Relaxed structures from a DFT study of a vacancy of Mo in free-standing monolayer MoS2 (2H) under 2% biaxial compression

They can include metastable forms and reference structures, such as a clean host or a free molecule. Learned potentials proposed many of the starting structures, and made any amorphous part.

A slab (Mo35S72, charge -1, net moment 5 μB), relaxed in HSE06:
107
Lattice="18.5239 0 0 -9.262 16.0422 0 0 0 19" pbc="T T F"
S 3.073 1.774 7.935
S 6.17 1.779 7.932
S 9.262 1.781 7.933
S 12.354 1.779 7.933
S 15.45 1.774 7.936
S -1.535 4.453 7.926
S 1.533 4.452 7.926
S 4.626 4.453 7.932
S 7.717 4.455 7.933
S 10.807 4.455 7.933
S 13.897 4.454 7.933
S -3.086 7.128 7.933
S -0.001 7.131 7.932
S 3.085 7.128 7.932
S 6.173 7.13 7.932
S 9.262 7.132 7.933
S 12.35 7.131 7.933
S -4.632 9.806 7.932
S -1.544 9.803 7.931
S 1.543 9.803 7.931
S 4.631 9.806 7.932
S 7.717 9.809 7.932
S 10.805 9.809 7.933
S -6.173 12.487 7.925
S -3.086 12.476 7.931
S 0 12.476 7.931
S 3.085 12.476 7.932
S 6.172 12.487 7.925
S 9.261 12.494 7.934
S -4.639 15.144 7.925
S -1.546 15.149 7.932
S 1.546 15.149 7.932
S 4.638 15.144 7.926
S -0.001 1.709 7.988
S -7.782 15.187 7.987
S 7.782 15.188 7.987
Mo -1.542 2.678 9.501
Mo 1.541 2.677 9.5
Mo 4.626 2.671 9.5
Mo 7.716 2.671 9.5
Mo 10.807 2.671 9.5
Mo 13.897 2.671 9.501
Mo -3.082 5.346 9.501
Mo -0.001 5.349 9.501
Mo 3.081 5.345 9.5
Mo 6.171 5.347 9.499
Mo 9.262 5.347 9.5
Mo 12.352 5.347 9.5
Mo -4.63 8.022 9.5
Mo -1.544 8.022 9.5
Mo 1.543 8.022 9.5
Mo 4.629 8.022 9.5
Mo 7.717 8.024 9.499
Mo 10.806 8.024 9.5
Mo -6.174 10.701 9.5
Mo -3.086 10.694 9.5
Mo 0 10.694 9.5
Mo 3.085 10.694 9.5
Mo 6.173 10.7 9.5
Mo 9.261 10.7 9.5
Mo -7.714 13.369 9.5
Mo -4.63 13.368 9.499
Mo -1.543 13.367 9.5
Mo 1.542 13.367 9.5
Mo 4.629 13.367 9.5
Mo 7.713 13.369 9.5
Mo -6.172 16.037 9.5
Mo -3.092 16.037 9.5
Mo 0 16.04 9.5
Mo 3.092 16.038 9.5
Mo 6.172 16.037 9.5
S 0 1.709 11.014
S -7.782 15.188 11.012
S 7.782 15.188 11.013
S 3.073 1.774 11.065
S 6.17 1.779 11.067
S 9.261 1.781 11.067
S 12.353 1.779 11.068
S 15.45 1.774 11.065
S -1.535 4.453 11.075
S 1.534 4.453 11.075
S 4.626 4.453 11.067
S 7.716 4.455 11.066
S 10.807 4.455 11.067
S 13.897 4.454 11.068
S -3.086 7.129 11.068
S 0 7.131 11.069
S 3.085 7.128 11.067
S 6.173 7.13 11.067
S 9.262 7.132 11.067
S 12.35 7.131 11.067
S -4.632 9.806 11.068
S -1.544 9.804 11.069
S 1.543 9.803 11.069
S 4.631 9.805 11.067
S 7.717 9.809 11.067
S 10.805 9.809 11.067
S -6.173 12.488 11.074
S -3.086 12.476 11.068
S 0 12.476 11.068
S 3.085 12.476 11.068
S 6.172 12.487 11.074
S 9.261 12.493 11.065
S -4.639 15.144 11.074
S -1.546 15.149 11.067
S 1.546 15.149 11.068
S 4.639 15.144 11.075

A slab (Mo35S72, charge -1, net moment 1 μB), relaxed in HSE06:
107
Lattice="18.5239 0 0 -9.262 16.0422 0 0 0 19" pbc="T T F"
S 15.514 1.738 7.83
S 9.258 1.775 7.824
S 12.37 1.772 7.806
S 0.031 1.869 7.85
S 4.625 4.429 7.843
S 7.718 4.445 7.82
S 13.912 4.444 7.807
S -1.532 4.505 7.815
S 1.56 4.467 7.848
S 10.814 4.451 7.808
S 3.086 7.135 7.819
S 6.179 7.127 7.819
S 9.272 7.135 7.82
S 12.354 7.137 7.824
S -3.092 7.155 7.82
S -0.002 7.155 7.818
S -1.566 9.828 7.839
S 1.528 9.813 7.822
S 4.626 9.802 7.819
S 7.739 9.822 7.842
S -0.033 12.484 7.839
S 3.065 12.466 7.817
S 6.173 12.458 7.847
S 1.519 15.143 7.819
S 4.594 15.116 7.814
S 7.659 15.08 7.847
S 3.04 1.708 7.923
S 6.157 1.758 7.869
S -4.646 9.836 7.86
S 10.818 9.831 7.868
S -3.138 12.506 7.899
S 9.303 12.554 7.922
S -1.58 15.148 7.86
S -6.223 12.545 7.958
S -4.714 15.158 7.959
Mo -1.473 2.727 9.377
Mo 4.631 2.667 9.44
Mo 7.725 2.672 9.402
Mo 10.822 2.668 9.376
Mo 13.928 2.653 9.368
Mo 6.18 5.345 9.389
Mo 9.27 5.342 9.38
Mo 12.362 5.336 9.376
Mo -3.089 5.366 9.38
Mo 0.004 5.387 9.394
Mo 3.096 5.372 9.402
Mo -4.631 8.027 9.4
Mo -1.546 8.037 9.394
Mo 1.542 8.034 9.389
Mo 4.629 8.022 9.385
Mo 7.724 8.017 9.389
Mo 10.81 8.016 9.402
Mo -3.095 10.7 9.434
Mo -0.01 10.701 9.402
Mo 3.075 10.689 9.389
Mo 6.158 10.675 9.402
Mo 9.268 10.698 9.439
Mo 4.599 13.345 9.393
Mo -1.552 13.372 9.434
Mo 1.528 13.363 9.394
S -8.461 15.579 9.365
Mo -0.005 16.039 9.4
Mo 3.071 16.034 9.379
Mo 6.164 15.954 9.376
Mo 1.561 2.723 9.459
Mo -6.171 10.693 9.464
Mo 7.686 13.328 9.457
Mo -4.65 13.379 9.516
Mo -3.084 16.039 9.465
Mo 3.122 0.013 9.614
Mo 10.811 13.331 9.613
S 15.503 1.744 10.915
S 12.377 1.779 10.939
S 10.819 4.448 10.943
S 13.909 4.434 10.939
S 6.198 1.804 10.999
S 9.284 1.788 10.958
S -0.004 1.887 10.976
S -1.546 4.5 10.952
S 1.55 4.527 10.985
S 4.644 4.478 10.973
S 7.731 4.462 10.956
S -3.087 7.132 10.959
S 6.177 7.128 10.952
S 9.263 7.116 10.956
S 12.355 7.107 10.958
S 0 7.157 10.964
S 3.09 7.151 10.963
S -4.62 9.777 11.002
S -1.538 9.801 10.98
S 1.539 9.806 10.963
S 4.615 9.791 10.962
S 7.706 9.781 10.973
S 10.799 9.772 10.999
S 6.117 12.437 10.984
S -3.066 12.465 11.026
S 0.005 12.474 10.98
S 3.064 12.464 10.964
S 1.542 15.149 10.959
S 4.592 15.13 10.951
S 7.628 15.104 10.972
S -1.515 15.155 11.002
S 3.093 1.86 11.07
S -6.148 12.417 11.114
S 9.198 12.433 11.069
S -4.565 15.157 11.115
S -7.706 15.143 11.194

A slab (Mo35S72, charge -1, net moment 3 μB), relaxed in HSE06:
107
Lattice="18.5239 0 0 -9.262 16.0422 0 0 0 19" pbc="T T F"
S 0.05 1.817 7.941
S 3.086 1.796 7.929
S 6.179 1.783 7.932
S 9.277 1.778 7.933
S 12.386 1.769 7.934
S 10.826 4.444 7.933
S 13.922 4.431 7.934
S -1.523 4.471 7.935
S 1.558 4.495 7.924
S 4.639 4.462 7.931
S 7.731 4.451 7.932
S -3.086 7.135 7.932
S -0.001 7.149 7.928
S 3.088 7.143 7.929
S 6.18 7.127 7.933
S 9.272 7.121 7.933
S 12.36 7.119 7.934
S -4.643 9.814 7.934
S -1.556 9.815 7.931
S 1.533 9.81 7.93
S 4.62 9.797 7.93
S 7.717 9.793 7.933
S 10.807 9.799 7.933
S 6.15 12.446 7.927
S -6.204 12.506 7.931
S -3.108 12.489 7.934
S -0.015 12.482 7.932
S 3.071 12.468 7.929
S 9.249 12.472 7.932
S 1.541 15.147 7.933
S 4.63 15.126 7.937
S 7.718 15.091 7.949
S -4.671 15.161 7.931
S -1.558 15.155 7.933
S 15.521 1.733 7.95
S -7.863 15.233 8
Mo 3.053 0.025 9.499
Mo 6.156 0.004 9.5
Mo 13.943 2.645 9.5
Mo -1.451 2.682 9.498
Mo 1.568 2.719 9.497
Mo 4.639 2.68 9.499
Mo 7.73 2.669 9.5
Mo 10.831 2.663 9.5
Mo 6.185 5.346 9.5
Mo 9.278 5.338 9.5
Mo 12.371 5.331 9.5
Mo -3.076 5.35 9.499
Mo 0.011 5.375 9.499
Mo 3.099 5.37 9.499
Mo -4.63 8.025 9.5
Mo -1.546 8.033 9.5
Mo 1.541 8.033 9.5
Mo 4.63 8.021 9.5
Mo 7.725 8.013 9.5
Mo 10.815 8.013 9.5
Mo -3.1 10.705 9.5
Mo -0.012 10.702 9.5
Mo 3.076 10.691 9.501
Mo 6.161 10.673 9.501
Mo 9.261 10.684 9.501
Mo 12.337 10.708 9.501
Mo 4.613 13.345 9.501
Mo 7.691 13.324 9.503
Mo -4.657 13.383 9.5
Mo -1.559 13.374 9.5
Mo 1.532 13.364 9.5
Mo 10.767 13.385 9.501
Mo -0.003 16.039 9.5
Mo 3.091 16.031 9.5
Mo 6.215 15.959 9.501
S 15.522 1.734 11.049
S -7.863 15.234 11
S 0.05 1.813 11.051
S 3.085 1.796 11.068
S 6.179 1.783 11.067
S 9.277 1.779 11.066
S 12.386 1.77 11.066
S 10.826 4.444 11.067
S 13.922 4.431 11.066
S -1.523 4.47 11.063
S 1.558 4.493 11.073
S 4.639 4.462 11.067
S 7.731 4.451 11.067
S -3.085 7.134 11.067
S -0.001 7.148 11.071
S 3.088 7.142 11.071
S 6.179 7.126 11.067
S 9.272 7.121 11.068
S 12.36 7.118 11.067
S -4.642 9.814 11.067
S -1.556 9.814 11.069
S 1.532 9.81 11.07
S 4.62 9.796 11.072
S 7.717 9.793 11.069
S 10.808 9.799 11.069
S 6.149 12.445 11.076
S -6.204 12.506 11.07
S -3.108 12.489 11.067
S -0.016 12.482 11.069
S 3.07 12.468 11.072
S 9.25 12.471 11.071
S 1.541 15.147 11.068
S 4.629 15.126 11.065
S 7.714 15.09 11.059
S -4.671 15.162 11.069
S -1.559 15.156 11.067

A slab (Mo35S72, charge -2), relaxed in r2SCAN+rVV10:
107
Lattice="18.6531 0 0 -9.3265 16.154 0 0 0 19" pbc="T T F"
S -7.738 15.242 7.827
S 3.081 1.81 7.921
S 6.219 1.797 7.924
S 9.34 1.793 7.936
S 12.471 1.788 7.948
S 4.66 4.485 7.937
S 7.778 4.485 7.934
S 10.898 4.478 7.94
S -3.104 7.184 7.941
S 0.002 7.194 7.941
S 3.106 7.182 7.937
S 6.218 7.176 7.935
S 9.332 7.172 7.93
S 12.446 7.166 7.935
S -4.658 9.869 7.919
S -1.554 9.873 7.93
S 1.548 9.871 7.935
S 4.654 9.866 7.93
S 7.771 9.87 7.923
S 10.884 9.865 7.913
S 3.089 12.55 7.929
S 6.195 12.55 7.936
S -6.209 12.553 7.893
S -3.104 12.562 7.913
S -0.005 12.56 7.928
S 9.309 12.576 7.892
S 4.629 15.232 7.936
S 7.701 15.225 7.934
S -4.652 15.26 7.901
S -1.553 15.254 7.922
S 1.546 15.25 7.935
S 15.638 1.749 7.999
S -0.01 1.808 8.026
S -1.543 4.519 7.957
S 1.551 4.495 7.966
S 14.017 4.461 7.952
Mo -7.774 13.504 9.437
Mo 6.22 -0.002 9.493
Mo 1.569 2.692 9.536
Mo 4.661 2.679 9.504
Mo 7.776 2.689 9.507
Mo 10.898 2.684 9.516
Mo 14.029 2.669 9.532
Mo -3.107 5.402 9.528
Mo -0.001 5.421 9.534
Mo 3.115 5.398 9.519
Mo 6.221 5.38 9.51
Mo 9.335 5.38 9.509
Mo 12.451 5.373 9.517
Mo -4.661 8.085 9.508
Mo -1.553 8.091 9.517
Mo 1.555 8.086 9.518
Mo 4.662 8.077 9.512
Mo 7.777 8.076 9.504
Mo 10.886 8.075 9.501
Mo -6.215 10.767 9.485
Mo -3.111 10.775 9.499
Mo -0.006 10.772 9.51
Mo 3.1 10.763 9.511
Mo 6.208 10.756 9.504
Mo 9.336 10.778 9.484
Mo 4.628 13.443 9.511
Mo 7.775 13.45 9.483
Mo -4.664 13.461 9.474
Mo -1.561 13.46 9.5
Mo 1.541 13.452 9.511
Mo 6.211 16.039 9.53
Mo -6.254 16.138 9.451
Mo -0.006 16.148 9.508
Mo 3.092 16.142 9.518
Mo -1.457 2.752 9.558
S -7.909 15.332 10.889
S -6.24 12.586 11.038
S 9.335 12.597 11.049
S -4.691 15.259 11.045
S 15.62 1.741 11.083
S 3.097 1.766 11.08
S 6.216 1.785 11.078
S 9.331 1.79 11.084
S 12.457 1.784 11.096
S -1.552 4.549 11.122
S 1.566 4.505 11.096
S 4.667 4.475 11.086
S 7.778 4.482 11.084
S 10.891 4.481 11.088
S 14.007 4.471 11.099
S -3.113 7.202 11.095
S 0.002 7.209 11.105
S 3.113 7.187 11.096
S 6.224 7.179 11.083
S 9.333 7.181 11.08
S 12.439 7.18 11.083
S -4.671 9.888 11.076
S -1.564 9.887 11.088
S 1.548 9.878 11.092
S 4.662 9.87 11.088
S 7.786 9.881 11.072
S 10.884 9.883 11.067
S 3.089 12.549 11.094
S -3.126 12.573 11.07
S -0.016 12.565 11.086
S 6.217 12.556 11.066
S 1.537 15.247 11.09
S 4.617 15.22 11.1
S 7.699 15.225 11.095
S -1.569 15.252 11.079
S -0.004 1.914 11.173

A slab (Mo35S72, charge -2, net moment 2 μB), relaxed in r2SCAN+rVV10:
107
Lattice="18.6531 0 0 -9.3265 16.154 0 0 0 19" pbc="T T F"
S 7.652 15.182 7.758
S 9.325 1.795 7.932
S 12.461 1.795 7.919
S 15.632 1.786 7.94
S 7.767 4.479 7.937
S 10.891 4.48 7.925
S 14.017 4.472 7.932
S -3.099 7.177 7.933
S 0.001 7.178 7.947
S 3.099 7.17 7.941
S 6.21 7.164 7.927
S 9.33 7.168 7.914
S 12.447 7.169 7.92
S -4.657 9.871 7.916
S -1.557 9.87 7.926
S 1.54 9.862 7.921
S 4.642 9.851 7.902
S 7.769 9.86 7.888
S 10.891 9.867 7.897
S 3.077 12.547 7.891
S 6.172 12.524 7.853
S -6.203 12.568 7.91
S -3.111 12.568 7.921
S -0.015 12.561 7.918
S 9.342 12.576 7.856
S 4.626 15.242 7.88
S -7.793 15.266 7.927
S -1.568 15.26 7.93
S 1.538 15.254 7.912
S 3.064 1.792 8.002
S 6.196 1.799 7.953
S -1.527 4.487 7.976
S 1.553 4.483 7.989
S 4.649 4.474 7.963
S -4.689 15.273 7.952
S 0.027 1.703 8.13
Mo 4.641 13.442 9.447
Mo -7.775 13.491 9.447
Mo 7.741 13.452 9.389
Mo 6.241 16.08 9.427
Mo 7.774 2.688 9.516
Mo 10.896 2.685 9.499
Mo 14.026 2.671 9.5
Mo -3.105 5.394 9.519
Mo 3.113 5.403 9.542
Mo 6.218 5.382 9.518
Mo 9.333 5.38 9.5
Mo 12.449 5.374 9.5
Mo -4.66 8.08 9.498
Mo -1.554 8.087 9.514
Mo 1.552 8.086 9.517
Mo 4.659 8.078 9.501
Mo 7.774 8.077 9.483
Mo 10.884 8.076 9.484
Mo -6.217 10.769 9.482
Mo -3.11 10.772 9.499
Mo -0.006 10.772 9.5
Mo 3.099 10.766 9.484
Mo 6.203 10.756 9.459
Mo 9.325 10.777 9.451
Mo -4.661 13.459 9.501
Mo -1.559 13.46 9.502
Mo 1.545 13.455 9.486
Mo -0.002 16.149 9.501
Mo 3.102 16.145 9.48
Mo -3.109 16.152 9.518
Mo -1.479 2.708 9.573
Mo 1.546 2.723 9.611
Mo 4.655 2.689 9.551
Mo 0.005 5.412 9.553
Mo -6.247 16.141 9.554
S 7.863 15.278 10.87
S 7.776 9.89 11.038
S 10.866 9.887 11.047
S -6.245 12.576 11.05
S 6.22 12.567 11.011
S 9.305 12.603 10.998
S 4.677 15.232 11.024
S 15.595 1.722 11.06
S 3.105 1.775 11.145
S 6.226 1.787 11.104
S 9.341 1.789 11.079
S 12.461 1.777 11.067
S -1.561 4.526 11.12
S 1.566 4.545 11.148
S 4.671 4.495 11.114
S 7.784 4.488 11.087
S 10.892 4.481 11.074
S 14.001 4.464 11.08
S -3.115 7.193 11.088
S -0.002 7.214 11.109
S 3.116 7.207 11.099
S 6.227 7.193 11.075
S 9.33 7.187 11.064
S 12.434 7.179 11.068
S -4.673 9.88 11.07
S -1.56 9.885 11.082
S 1.555 9.889 11.079
S 4.666 9.884 11.06
S -3.113 12.562 11.079
S 0 12.567 11.074
S 3.11 12.563 11.053
S -4.66 15.241 11.091
S 1.561 15.248 11.066
S -7.794 15.269 11.073
S -1.551 15.25 11.085
S 0.003 1.935 11.242

A slab (Mo35S72, charge -2, net moment 4 μB), relaxed in r2SCAN+rVV10:
107
Lattice="18.6531 0 0 -9.3265 16.154 0 0 0 19" pbc="T T F"
S 3.105 1.795 7.927
S 6.221 1.794 7.924
S 9.335 1.793 7.925
S 12.454 1.786 7.924
S 15.588 1.761 7.932
S -1.535 4.474 7.92
S 1.556 4.497 7.914
S 4.666 4.49 7.923
S 7.779 4.488 7.925
S 10.893 4.485 7.925
S 14.008 4.474 7.924
S -3.105 7.176 7.923
S -0.002 7.183 7.919
S 3.107 7.183 7.921
S 6.221 7.184 7.925
S 9.333 7.185 7.926
S 12.441 7.18 7.925
S -4.669 9.879 7.925
S -1.56 9.872 7.922
S 1.546 9.871 7.921
S 4.654 9.869 7.922
S 7.774 9.883 7.926
S 10.88 9.888 7.927
S -6.226 12.591 7.921
S -3.114 12.566 7.924
S -0.009 12.561 7.922
S 3.092 12.555 7.919
S 6.197 12.553 7.925
S 9.317 12.601 7.934
S 1.549 15.249 7.922
S 4.654 15.24 7.925
S 7.749 15.225 7.919
S -4.67 15.254 7.916
S -1.559 15.255 7.923
S 0.044 1.741 7.953
S -7.853 15.338 7.991
Mo -1.511 2.677 9.495
Mo 1.559 2.715 9.497
Mo 4.669 2.696 9.499
Mo 7.779 2.691 9.499
Mo 10.894 2.688 9.499
Mo 14.015 2.676 9.498
Mo -3.094 5.379 9.498
Mo 0.006 5.392 9.497
Mo 3.111 5.393 9.498
Mo 6.222 5.388 9.499
Mo 9.336 5.386 9.5
Mo 12.449 5.38 9.499
Mo -4.659 8.079 9.5
Mo -1.555 8.079 9.498
Mo 1.55 8.079 9.498
Mo 4.659 8.078 9.499
Mo 7.776 8.084 9.5
Mo 10.887 8.084 9.501
Mo -6.219 10.786 9.501
Mo -3.112 10.771 9.5
Mo -0.008 10.767 9.499
Mo 3.096 10.764 9.5
Mo 6.203 10.76 9.501
Mo 9.325 10.786 9.502
Mo 4.639 13.445 9.5
Mo -7.772 13.494 9.503
Mo -4.665 13.467 9.501
Mo -1.559 13.46 9.5
Mo 1.543 13.454 9.5
Mo 7.738 13.468 9.501
Mo -0.002 16.149 9.499
Mo 3.101 16.142 9.499
Mo 6.226 16.113 9.5
Mo -6.207 16.152 9.501
Mo -3.111 16.151 9.5
S 0.045 1.737 11.035
S -7.85 15.336 11.018
S 3.104 1.797 11.072
S 6.22 1.795 11.075
S 9.335 1.793 11.074
S 12.454 1.787 11.073
S 15.589 1.763 11.064
S -1.533 4.473 11.074
S 1.555 4.497 11.08
S 4.665 4.49 11.074
S 7.779 4.488 11.074
S 10.893 4.484 11.073
S 14.009 4.474 11.072
S -3.104 7.174 11.074
S -0.002 7.182 11.076
S 3.106 7.182 11.076
S 6.22 7.184 11.074
S 9.333 7.184 11.074
S 12.442 7.179 11.074
S -4.667 9.878 11.076
S -1.56 9.871 11.077
S 1.545 9.869 11.077
S 4.653 9.868 11.078
S 7.773 9.882 11.077
S 10.88 9.887 11.075
S -6.225 12.59 11.083
S -3.113 12.565 11.077
S -0.009 12.56 11.078
S 3.091 12.554 11.081
S 6.196 12.553 11.077
S 9.316 12.601 11.07
S 1.55 15.25 11.077
S 4.653 15.241 11.074
S 7.748 15.227 11.082
S -4.669 15.255 11.086
S -1.558 15.255 11.076

A slab (Mo35S72, charge -2), relaxed in r2SCAN+rVV10:
107
Lattice="18.6531 0 0 -9.3265 16.154 0 0 0 19" pbc="T T F"
S 3.125 1.842 7.901
S 6.23 1.795 7.93
S 9.344 1.79 7.925
S 12.473 1.781 7.926
S 0.04 1.895 7.938
S -1.539 4.529 7.921
S 1.574 4.544 7.918
S 4.676 4.506 7.923
S 7.786 4.483 7.925
S 10.903 4.474 7.926
S 14.02 4.461 7.926
S -3.109 7.193 7.923
S -0.004 7.212 7.918
S 3.105 7.203 7.917
S 6.219 7.179 7.924
S 9.337 7.169 7.925
S 12.448 7.166 7.925
S -4.673 9.882 7.921
S -1.572 9.89 7.921
S 1.534 9.883 7.921
S 4.641 9.863 7.917
S 7.762 9.851 7.924
S 10.886 9.86 7.93
S 6.178 12.519 7.919
S 9.294 12.526 7.902
S -6.253 12.588 7.907
S -3.144 12.584 7.934
S -0.025 12.571 7.921
S 3.079 12.552 7.918
S 1.542 15.25 7.923
S 4.635 15.222 7.921
S 7.705 15.171 7.938
S -4.701 15.275 7.907
S -1.568 15.26 7.922
S 15.638 1.74 7.952
S -8.197 15.501 8.476
Mo 3.155 0.097 9.5
Mo -1.456 2.744 9.498
Mo 4.679 2.713 9.5
Mo 7.79 2.69 9.5
Mo 10.909 2.679 9.5
Mo 14.041 2.662 9.499
Mo 1.622 2.762 9.499
Mo -3.101 5.401 9.499
Mo 0.009 5.431 9.499
Mo 3.121 5.427 9.499
Mo 6.23 5.388 9.5
Mo 9.344 5.375 9.5
Mo 12.46 5.367 9.5
Mo -4.663 8.085 9.5
Mo -1.56 8.099 9.5
Mo 1.548 8.097 9.499
Mo 4.656 8.081 9.5
Mo 7.775 8.064 9.5
Mo 10.892 8.062 9.5
Mo 6.187 10.738 9.5
Mo 9.316 10.745 9.501
Mo -6.217 10.783 9.501
Mo -3.127 10.781 9.5
Mo -0.02 10.781 9.5
Mo 3.088 10.764 9.5
Mo 4.627 13.431 9.5
Mo 7.745 13.368 9.5
Mo 10.82 13.373 9.5
Mo -4.712 13.489 9.501
Mo -1.573 13.471 9.501
Mo 1.532 13.455 9.5
Mo 6.223 16.042 9.499
Mo -3.12 16.147 9.5
Mo -0.007 16.149 9.5
Mo 3.099 16.139 9.5
S -8.198 15.503 10.521
S 15.639 1.74 11.045
S 3.125 1.842 11.098
S 6.23 1.796 11.071
S 9.344 1.79 11.075
S 12.474 1.781 11.073
S 0.039 1.896 11.061
S -1.539 4.528 11.077
S 1.574 4.544 11.08
S 4.676 4.506 11.076
S 7.786 4.484 11.076
S 10.903 4.474 11.074
S 14.021 4.46 11.073
S -3.109 7.193 11.077
S -0.004 7.211 11.081
S 3.105 7.203 11.082
S 6.219 7.179 11.075
S 9.337 7.169 11.076
S 12.448 7.166 11.075
S -4.673 9.882 11.079
S -1.572 9.889 11.079
S 1.535 9.883 11.079
S 4.641 9.863 11.082
S 7.762 9.851 11.077
S 10.886 9.86 11.071
S 6.178 12.519 11.081
S 9.293 12.526 11.099
S -6.253 12.588 11.094
S -3.144 12.584 11.067
S -0.024 12.57 11.079
S 3.079 12.552 11.082
S 1.543 15.25 11.077
S 4.635 15.223 11.077
S 7.704 15.172 11.062
S -4.702 15.275 11.093
S -1.568 15.26 11.08

A slab (Mo35S72, charge -2, net moment 2 μB), relaxed in HSE06:
107
Lattice="18.5239 0 0 -9.262 16.0422 0 0 0 19" pbc="T T F"
S 7.584 15.072 7.758
S 9.264 1.782 7.937
S 12.378 1.782 7.928
S 7.716 4.448 7.941
S 10.819 4.448 7.932
S 13.922 4.439 7.94
S -3.077 7.128 7.939
S 3.078 7.121 7.945
S 6.168 7.115 7.93
S 9.268 7.118 7.919
S 12.363 7.118 7.927
S -4.624 9.803 7.921
S -1.546 9.802 7.931
S 1.529 9.795 7.927
S 4.61 9.783 7.907
S 7.715 9.79 7.893
S 10.818 9.797 7.901
S 6.126 12.435 7.858
S -6.158 12.48 7.91
S -3.088 12.481 7.925
S -0.014 12.475 7.924
S 3.055 12.461 7.899
S 9.278 12.485 7.857
S 1.53 15.149 7.92
S 4.592 15.135 7.89
S -7.744 15.161 7.93
S -1.555 15.155 7.935
S 3.043 1.782 8.007
S 6.157 1.788 7.956
S 15.529 1.771 7.951
S 4.619 4.444 7.965
S -1.515 4.458 7.981
S 1.543 4.452 7.994
S 0.002 7.129 7.951
S -4.657 15.169 7.952
S 0.026 1.691 8.145
Mo 9.262 10.7 9.446
Mo 4.608 13.348 9.448
Mo -7.721 13.395 9.435
Mo 7.687 13.351 9.384
Mo 6.194 15.962 9.43
Mo 6.175 -0.001 9.512
Mo 4.627 2.671 9.544
Mo 7.723 2.67 9.511
Mo 10.823 2.666 9.498
Mo 13.932 2.651 9.501
Mo 6.178 5.345 9.512
Mo 9.27 5.343 9.497
Mo 12.364 5.336 9.499
Mo -3.083 5.357 9.517
Mo 0.006 5.378 9.55
Mo 3.093 5.367 9.536
Mo -4.628 8.025 9.496
Mo -1.543 8.032 9.511
Mo 1.542 8.032 9.512
Mo 4.628 8.023 9.496
Mo 7.722 8.02 9.479
Mo 10.811 8.019 9.481
Mo -6.173 10.696 9.478
Mo -3.089 10.699 9.495
Mo -0.006 10.698 9.497
Mo 3.077 10.691 9.482
Mo 6.161 10.68 9.456
Mo -4.63 13.368 9.494
Mo -1.548 13.368 9.498
Mo 1.535 13.362 9.486
Mo -6.198 16.032 9.549
Mo -0.001 16.038 9.499
Mo 3.081 16.033 9.482
Mo -1.465 2.697 9.572
Mo 1.544 2.709 9.61
S 7.81 15.172 10.855
S 4.635 9.815 11.048
S 7.724 9.821 11.026
S 10.792 9.818 11.035
S -6.204 12.494 11.035
S 3.088 12.475 11.045
S 6.179 12.478 11.001
S 9.244 12.516 10.982
S 4.642 15.123 11.019
S -7.747 15.172 11.047
S 15.492 1.708 11.051
S 3.09 1.763 11.132
S 6.186 1.775 11.09
S 9.277 1.777 11.068
S 12.376 1.766 11.059
S 13.907 4.433 11.071
S -1.548 4.5 11.111
S 1.558 4.519 11.136
S 4.642 4.465 11.098
S 7.731 4.457 11.073
S 10.818 4.45 11.064
S -3.093 7.145 11.077
S 6.185 7.143 11.062
S 9.267 7.137 11.052
S 12.349 7.13 11.058
S -0.001 7.167 11.097
S 3.096 7.158 11.086
S -4.641 9.814 11.058
S -1.549 9.818 11.071
S 1.544 9.82 11.068
S -3.094 12.477 11.066
S -0.002 12.48 11.063
S -4.627 15.135 11.077
S -1.541 15.145 11.072
S 1.548 15.142 11.058
S 0.005 1.94 11.242
